Relaxed structures: I4/mmm Mn3Ga(112) on P-3m1 Ti2O(01-11)

2 cells of Mn3Ga(112) on 3 of Ti2O(01-11), with [3-1-1] along [10-1-1]; the film is strained by +1.3% and −2.3% in the plane and +0.5% along its normal. The learned potential PET-MAD placed the film on the substrate, for up to three pairs of terminations. DFT then relaxed up to 6 Å on each side of the interface, with the rest of the substrate held and the rest of the film rigid, and the same atoms of each slab alone.

The interface (12 Ga, 36 Mn, 18 O and 36 Ti atoms), relaxed in r2SCAN+rVV10:
102
Lattice="4.4222 5.4488 0 -4.4222 5.4488 0 0 0 38.4" pbc="T T F"
O 0.003 0.658 6.831
O -1.471 6.107 6.831
O 1.477 6.107 6.831
Ti -1.47 2.073 6.921
Ti 1.478 2.073 6.921
Ti 0.004 7.521 6.921
Ti -2.951 4.588 7.166
Ti -0.003 4.588 7.166
Ti 2.946 4.588 7.166
Ti 0.001 0.844 9.064
Ti -1.473 6.292 9.064
Ti 1.475 6.292 9.064
O -2.95 4.769 9.229
O -0.001 4.769 9.229
O 2.947 4.769 9.229
Ti -1.478 3.26 9.358
Ti 1.47 3.26 9.358
Ti -0.004 8.709 9.358
Ti -2.948 5.127 11.32
Ti 0 5.127 11.32
Ti 2.949 5.127 11.32
O -1.474 3.589 11.453
O 1.474 3.589 11.453
O 0 9.038 11.453
Ti 0 2.044 11.597
Ti -1.474 7.493 11.597
Ti 1.474 7.493 11.597
Ti -1.474 3.937 13.565
Ti 1.474 3.937 13.565
Ti 0 9.386 13.565
O 0.003 2.393 13.725
O -1.465 7.841 13.724
O 1.48 7.84 13.726
Ti -2.938 6.314 13.833
Ti 0.01 6.311 13.835
Ti 2.956 6.312 13.835
Ti 0.018 2.7 15.867
Ti -1.467 8.148 15.867
Ti 1.482 8.154 15.888
Ti -1.452 5.077 16.036
Ti 1.494 5.096 16.047
O -2.93 6.626 15.96
O 0.015 6.638 15.991
O 2.964 6.639 15.99
Ti 0.021 10.526 16.031
O -1.43 5.379 18.008
O 0.016 10.819 18.002
O 1.502 5.404 18.074
Ti -2.935 6.795 18.185
Ti 2.932 6.925 18.23
Ti 0.051 3.962 18.321
Ti 2.985 3.953 18.311
Ti 0.05 6.939 18.275
Ti -2.906 3.925 18.394
Mn 1.651 2.381 20.464
Mn 1.602 5.035 20.606
Mn 1.594 7.712 20.623
Ga -0.564 0.883 20.729
Mn -0.731 3.537 20.733
Mn -0.497 8.993 20.693
Ga -0.647 6.302 20.806
Mn -2.819 5.005 20.903
Ga 1.05 3.592 22.844
Mn -1.155 2.222 22.945
Mn 3.284 4.937 22.893
Mn 1.066 6.308 22.895
Mn -3.371 6.36 22.93
Mn -1.168 7.676 22.932
Ga 1.054 9.009 22.944
Mn -1.141 4.94 22.968
Mn 0.433 2.228 25.081
Mn -1.778 3.578 25.086
Mn 2.639 3.582 25.061
Mn -3.983 4.941 25.08
Mn 0.442 4.934 25.071
Ga -1.774 6.305 25.087
Ga 2.646 6.297 25.073
Mn 0.438 7.661 25.085
Mn -0.197 0.852 27.233
Ga -0.197 3.576 27.233
Mn -2.409 4.938 27.233
Mn 2.014 4.938 27.233
Mn -0.197 6.3 27.233
Mn -2.409 7.663 27.233
Mn 2.014 7.663 27.233
Ga -0.197 9.025 27.233
Mn -0.847 2.214 29.407
Mn 1.364 3.576 29.407
Mn -0.847 4.938 29.407
Mn 3.575 4.938 29.407
Ga -3.058 6.3 29.407
Ga 1.364 6.3 29.407
Mn -0.847 7.663 29.407
Mn 1.364 9.025 29.407
Mn 0.714 2.214 31.58
Ga -1.497 3.576 31.58
Mn -3.708 4.938 31.58
Mn 0.714 4.938 31.58
Mn -1.497 6.3 31.58
Mn 2.925 6.3 31.58
Mn 0.714 7.663 31.58
Ga -1.497 9.025 31.58

The slab of P-3m1 Ti2O(01-11) alone (18 O and 36 Ti atoms), relaxed in r2SCAN+rVV10:
54
Lattice="4.4222 5.4488 0 -4.4222 5.4488 0 0 0 25.6" pbc="T T F"
O 0.003 0.658 7.058
Ti -1.47 2.073 7.148
Ti 1.478 2.073 7.148
O -1.471 6.107 7.058
O 1.477 6.107 7.058
Ti 0.004 7.521 7.148
Ti -2.951 4.588 7.393
Ti -0.003 4.588 7.393
Ti 2.946 4.588 7.393
Ti 0.001 0.844 9.291
Ti -1.473 6.292 9.291
Ti 1.475 6.292 9.291
O -2.95 4.769 9.456
O -0.001 4.769 9.456
O 2.947 4.769 9.456
Ti -1.478 3.26 9.585
Ti 1.47 3.26 9.585
Ti -0.004 8.709 9.585
Ti -2.948 5.127 11.547
Ti 0 5.127 11.547
Ti 2.949 5.127 11.547
O -1.474 3.589 11.68
O 1.474 3.589 11.68
O 0 9.038 11.68
Ti 0 2.044 11.824
Ti -1.474 7.493 11.824
Ti 1.474 7.493 11.824
Ti -1.474 3.937 13.791
Ti 1.474 3.937 13.791
Ti 0 9.386 13.791
O 0 2.394 13.933
O -1.474 7.843 13.933
O 1.474 7.843 13.933
Ti -2.948 6.298 14.073
Ti 0 6.298 14.073
Ti 2.948 6.298 14.073
Ti 0 2.726 16.046
Ti -1.474 8.175 16.046
Ti 1.474 8.175 16.046
O -2.948 6.648 16.145
O 0 6.648 16.145
O 2.948 6.648 16.145
Ti -1.474 5.143 16.334
Ti 1.474 5.143 16.334
Ti 0 10.591 16.333
Ti -2.949 6.778 18.202
Ti 0 6.778 18.202
Ti 2.948 6.778 18.202
Ti -2.948 3.897 18.474
Ti 0 3.897 18.473
Ti 2.948 3.897 18.474
O -1.474 5.324 18.594
O 1.474 5.324 18.594
O 0 10.772 18.594

The strained slab of I4/mmm Mn3Ga(112) alone (12 Ga and 36 Mn atoms), relaxed in r2SCAN+rVV10:
48
Lattice="4.4222 5.4488 0 -4.4222 5.4488 0 0 0 24" pbc="T T F"
Ga -0.547 0.806 6.522
Mn 1.658 2.167 6.524
Mn -2.764 4.894 6.524
Mn 1.658 4.894 6.524
Ga -0.547 6.255 6.522
Mn 1.658 7.616 6.524
Mn -0.568 3.531 6.602
Mn -0.568 8.979 6.602
Mn -1.147 2.161 8.789
Ga 1.058 3.531 8.776
Mn -1.147 4.901 8.79
Mn 3.276 4.901 8.79
Mn -3.38 6.255 8.751
Mn 1.042 6.255 8.751
Mn -1.147 7.609 8.789
Ga 1.058 8.979 8.776
Mn 0.423 2.169 10.938
Mn -1.794 3.531 10.926
Mn 2.628 3.531 10.926
Mn 0.424 4.893 10.938
Ga -1.794 6.255 10.939
Ga 2.628 6.255 10.939
Mn 0.423 7.617 10.938
Mn 0.424 10.342 10.938
Mn -0.214 0.806 13.087
Ga -0.215 3.531 13.087
Mn -2.426 4.893 13.087
Mn 1.997 4.893 13.087
Mn -0.214 6.255 13.087
Mn -2.426 7.617 13.087
Mn 1.997 7.617 13.087
Ga -0.215 8.979 13.087
Mn -0.864 2.168 15.261
Mn 1.347 3.531 15.261
Mn -0.864 4.893 15.261
Mn 3.558 4.893 15.261
Ga -3.075 6.255 15.261
Ga 1.347 6.255 15.261
Mn -0.864 7.617 15.261
Mn 1.347 8.979 15.261
Mn 0.697 2.168 17.435
Ga -1.514 3.531 17.435
Mn -3.725 4.893 17.435
Mn 0.697 4.893 17.435
Mn -1.514 6.255 17.435
Mn 2.908 6.255 17.435
Mn 0.697 7.617 17.435
Ga -1.514 8.979 17.435
